Relaxed structures: P3121 Te(10-10) on Cmcm InVO4(011)

5 cells of Te(10-10) on 2 of InVO4(011), with [0001] along [100]; the film is strained by −3.4% and −3.9% in the plane and +5.3% along its normal. The learned potential PET-MAD placed the film on the substrate, for up to three pairs of terminations. DFT then relaxed up to 6 Å on each side of the interface, with the rest of the substrate held and the rest of the film rigid, and the same atoms of each slab alone.

The interface (In28O112Te90V28), relaxed in r2SCAN+rVV10:
258
Lattice="5.7511 0 0 0 21.4642 0 0 0 56" pbc="T T F"
O 5.748 5.44 6.679
O 5.748 16.172 6.679
O 0.003 0.245 6.761
O 0.003 10.977 6.761
O 1.383 2.78 6.853
O 4.359 2.771 6.852
O 1.383 13.512 6.853
O 4.359 13.503 6.852
V 5.75 1.93 7.348
V 5.75 12.662 7.348
In 2.875 3.681 7.95
In 0.002 9.443 8.011
In 2.875 14.413 7.95
In 0.002 20.175 8.011
V 5.749 5.78 8.219
V 5.749 16.512 8.219
O 5.745 7.505 8.399
O 5.745 18.238 8.399
O 1.517 5.099 8.928
O 4.231 5.096 8.93
O 1.517 15.831 8.928
O 4.231 15.828 8.93
O 5.748 1.923 9.027
O 5.748 12.655 9.027
O 1.41 10.138 9.445
O 4.34 10.137 9.444
O 1.41 20.87 9.445
O 4.34 20.869 9.444
O 2.875 2.272 9.536
O 2.875 7.787 9.482
O 2.875 13.004 9.536
O 2.875 18.519 9.482
V 2.875 9.35 10.031
V 2.875 20.082 10.031
In 2.874 5.903 10.456
In 2.874 16.635 10.456
In 5.75 0.582 10.62
In 5.75 11.314 10.62
V 2.874 2.469 11.172
V 2.874 13.201 11.172
O 2.874 4.084 11.549
O 2.874 14.816 11.549
O 2.877 9.427 11.682
O 2.877 20.159 11.682
O 1.405 1.71 11.801
O 4.345 1.712 11.801
O 1.405 12.442 11.801
O 4.345 12.444 11.801
O 1.481 6.748 11.963
O 4.269 6.746 11.962
O 1.481 17.48 11.963
O 4.269 17.478 11.962
O 0.001 4.409 12.112
O 0.001 9.783 12.11
O 0.001 15.141 12.112
O 0.001 20.515 12.11
V 0 5.993 12.596
V 0 16.725 12.596
In 0 2.563 13.181
In 2.876 7.929 13.181
In 0 13.295 13.181
In 2.876 18.661 13.181
V 0 9.865 13.767
V 0 20.597 13.767
O 0 0.725 14.262
O 0 6.094 14.26
O 0 11.457 14.262
O 0 16.826 14.26
O 1.476 9.095 14.371
O 4.275 9.095 14.371
O 1.476 19.827 14.371
O 4.275 19.827 14.371
O 1.4 3.44 14.597
O 4.351 3.44 14.597
O 1.4 14.172 14.597
O 4.351 14.172 14.597
O 2.876 1.078 14.706
O 2.876 6.441 14.709
O 2.876 11.81 14.706
O 2.876 17.173 14.709
V 2.876 2.669 15.201
V 2.876 13.401 15.201
In 0 4.605 15.787
In 2.876 9.971 15.787
In 0 15.337 15.787
In 2.876 20.703 15.787
V 2.876 6.541 16.372
V 2.876 17.273 16.372
O 2.876 2.77 16.865
O 2.876 8.133 16.867
O 2.876 13.502 16.865
O 2.876 18.865 16.867
O 1.4 5.771 16.977
O 4.351 5.771 16.977
O 1.4 16.503 16.977
O 4.351 16.503 16.977
O 1.476 0.116 17.203
O 4.275 0.116 17.203
O 1.476 10.848 17.203
O 4.275 10.848 17.203
O 0 3.117 17.314
O 0 8.486 17.312
O 0 13.849 17.314
O 0 19.218 17.312
V 0 10.078 17.807
V 0 20.81 17.807
In 2.876 1.282 18.392
In 0 6.648 18.392
In 2.876 12.014 18.392
In 0 17.38 18.392
V 0 3.218 18.978
V 0 13.95 18.978
O 0.004 4.8 19.468
O 0.025 10.177 19.464
O 0.001 15.537 19.463
O 5.748 20.928 19.466
O 1.472 2.44 19.594
O 4.274 2.448 19.596
O 1.477 13.183 19.591
O 4.272 13.19 19.595
O 1.396 18.284 19.749
O 4.337 18.282 19.746
O 1.414 7.52 19.771
O 4.351 7.526 19.788
O 2.931 10.541 19.94
O 2.876 21.271 19.944
O 2.881 5.142 19.959
O 2.87 15.905 19.994
V 2.881 6.75 20.39
V 2.866 17.524 20.363
In 2.862 3.304 21.027
In 0.031 8.691 20.983
In 2.872 14.036 21.044
In 5.738 19.43 20.955
V 2.955 10.614 21.598
V 2.867 21.346 21.6
O 2.854 6.883 22.039
O 2.853 17.74 22.006
O 2.853 1.458 22.117
O 2.858 12.19 22.112
O 1.509 9.767 22.2
O 4.457 9.918 22.202
O 1.397 20.562 22.197
O 4.337 20.57 22.21
O 5.676 7.162 22.41
O 5.691 17.93 22.404
O 1.462 4.1 22.506
O 4.218 4.09 22.525
O 1.502 14.868 22.505
O 4.24 14.886 22.512
O 5.721 1.702 22.86
O 5.711 12.501 22.876
V 5.719 3.38 23.171
V 5.745 14.166 23.192
In 2.876 16.23 23.478
In 2.823 5.41 23.572
In 0.218 10.613 23.689
In 5.749 21.309 23.656
V 5.653 7.201 24.081
V 5.712 17.928 24.074
O 1.361 6.458 24.633
O 1.354 17.093 24.583
O 4.335 6.28 24.688
O 5.538 8.813 24.655
O 4.312 17.153 24.655
O 0.045 19.565 24.701
O 5.749 3.581 24.767
O 0.017 14.417 24.777
Te 1.914 11.441 25.914
Te 2.511 3.341 26.109
Te 2.557 19.942 26.097
Te 0.666 0.53 26.751
Te 2.69 7.389 26.756
Te 2.471 15.507 26.86
Te 0.609 4.979 27.565
Te 0.262 13.084 27.553
Te 0.572 17.377 27.721
Te 0.677 9.104 27.77
Te 4.443 20.343 28.03
Te 4.406 3.013 28.105
Te 4.335 11.331 28.817
Te 4.478 7.23 28.891
Te 4.376 15.657 28.881
Te 2.305 4.881 30.605
Te 2.287 9.15 30.604
Te 2.291 13.417 30.596
Te 2.324 17.795 30.624
Te 2.323 0.618 30.686
Te 0.333 2.347 31.729
Te 0.333 6.64 31.729
Te 0.333 10.932 31.729
Te 0.333 15.225 31.729
Te 0.333 19.518 31.729
Te 4.166 0.553 32.788
Te 4.166 4.846 32.788
Te 4.166 9.138 32.788
Te 4.166 13.431 32.788
Te 4.166 17.724 32.788
Te 2.257 2.694 34.74
Te 2.257 6.987 34.74
Te 2.257 11.28 34.74
Te 2.257 15.573 34.74
Te 2.257 19.866 34.74
Te 0.333 0.2 35.803
Te 0.333 4.493 35.803
Te 0.333 8.786 35.803
Te 0.333 13.079 35.803
Te 0.333 17.372 35.803
Te 4.166 2.699 36.862
Te 4.166 6.992 36.862
Te 4.166 11.285 36.862
Te 4.166 15.578 36.862
Te 4.166 19.87 36.862
Te 2.257 0.548 38.815
Te 2.257 4.841 38.815
Te 2.257 9.134 38.815
Te 2.257 13.427 38.815
Te 2.257 17.719 38.815
Te 0.333 2.347 39.877
Te 0.333 6.64 39.877
Te 0.333 10.932 39.877
Te 0.333 15.225 39.877
Te 0.333 19.518 39.877
Te 4.166 0.553 40.937
Te 4.166 4.846 40.937
Te 4.166 9.138 40.937
Te 4.166 13.431 40.937
Te 4.166 17.724 40.937
Te 2.257 2.694 42.889
Te 2.257 6.987 42.889
Te 2.257 11.28 42.889
Te 2.257 15.573 42.889
Te 2.257 19.866 42.889
Te 0.333 0.2 43.952
Te 0.333 4.493 43.952
Te 0.333 8.786 43.952
Te 0.333 13.079 43.952
Te 0.333 17.372 43.952
Te 4.106 2.725 45.017
Te 4.106 7.018 45.017
Te 4.106 11.31 45.017
Te 4.106 15.603 45.017
Te 4.106 19.896 45.017
Te 1.959 0.603 47.09
Te 1.959 4.896 47.09
Te 1.959 9.188 47.09
Te 1.959 13.481 47.09
Te 1.959 17.774 47.09
Te 0.016 2.399 48.228
Te 0.016 6.691 48.228
Te 0.016 10.984 48.228
Te 0.016 15.277 48.228
Te 0.016 19.57 48.228
Te 3.791 0.642 49.215
Te 3.791 4.935 49.215
Te 3.791 9.227 49.215
Te 3.791 13.52 49.215
Te 3.791 17.813 49.215

The strained slab of P3121 Te(10-10) alone (Te90), relaxed in r2SCAN+rVV10:
90
Lattice="5.7511 0 0 0 21.4642 0 0 0 35.84" pbc="T T F"
Te 2.601 2.791 6.604
Te 2.601 7.083 6.603
Te 2.6 11.376 6.604
Te 2.602 15.668 6.603
Te 2.6 19.962 6.603
Te 0.623 0.256 7.61
Te 0.624 4.549 7.612
Te 0.625 8.841 7.612
Te 0.622 13.134 7.609
Te 0.626 17.426 7.612
Te 4.437 2.75 8.686
Te 4.437 7.043 8.686
Te 4.437 11.335 8.686
Te 4.438 15.628 8.685
Te 4.438 19.92 8.684
Te 2.336 0.56 10.75
Te 2.336 4.853 10.75
Te 2.336 9.145 10.751
Te 2.336 13.438 10.75
Te 2.336 17.731 10.75
Te 0.345 2.318 11.814
Te 0.345 6.611 11.814
Te 0.345 10.904 11.814
Te 0.345 15.197 11.814
Te 0.345 19.49 11.814
Te 4.178 0.524 12.874
Te 4.178 4.817 12.874
Te 4.178 9.11 12.874
Te 4.178 13.403 12.874
Te 4.178 17.695 12.874
Te 2.269 2.666 14.826
Te 2.269 6.959 14.826
Te 2.269 11.252 14.826
Te 2.269 15.544 14.826
Te 2.269 19.837 14.826
Te 0.345 0.172 15.889
Te 0.345 4.465 15.889
Te 0.345 8.757 15.889
Te 0.345 13.05 15.889
Te 0.345 17.343 15.889
Te 4.178 2.671 16.948
Te 4.178 6.963 16.948
Te 4.178 11.256 16.948
Te 4.178 15.549 16.948
Te 4.178 19.842 16.948
Te 2.269 0.519 18.901
Te 2.269 4.812 18.901
Te 2.269 9.105 18.901
Te 2.269 13.398 18.901
Te 2.269 17.691 18.901
Te 0.345 2.318 19.963
Te 0.345 6.611 19.963
Te 0.345 10.904 19.963
Te 0.345 15.197 19.963
Te 0.345 19.49 19.963
Te 4.178 0.524 21.023
Te 4.178 4.817 21.023
Te 4.178 9.11 21.023
Te 4.178 13.403 21.023
Te 4.178 17.695 21.023
Te 2.269 2.666 22.975
Te 2.269 6.959 22.975
Te 2.269 11.252 22.975
Te 2.269 15.544 22.975
Te 2.269 19.837 22.975
Te 0.345 0.172 24.037
Te 0.345 4.465 24.037
Te 0.345 8.757 24.037
Te 0.345 13.05 24.037
Te 0.345 17.343 24.037
Te 4.118 2.696 25.103
Te 4.118 6.989 25.103
Te 4.118 11.282 25.103
Te 4.118 15.575 25.103
Te 4.118 19.868 25.103
Te 1.971 0.574 27.175
Te 1.971 4.867 27.175
Te 1.971 9.16 27.175
Te 1.971 13.453 27.175
Te 1.971 17.746 27.175
Te 0.028 2.37 28.314
Te 0.028 6.663 28.314
Te 0.028 10.956 28.314
Te 0.028 15.249 28.314
Te 0.028 19.541 28.314
Te 3.803 0.613 29.301
Te 3.803 4.906 29.301
Te 3.803 9.199 29.301
Te 3.803 13.492 29.301
Te 3.803 17.785 29.301
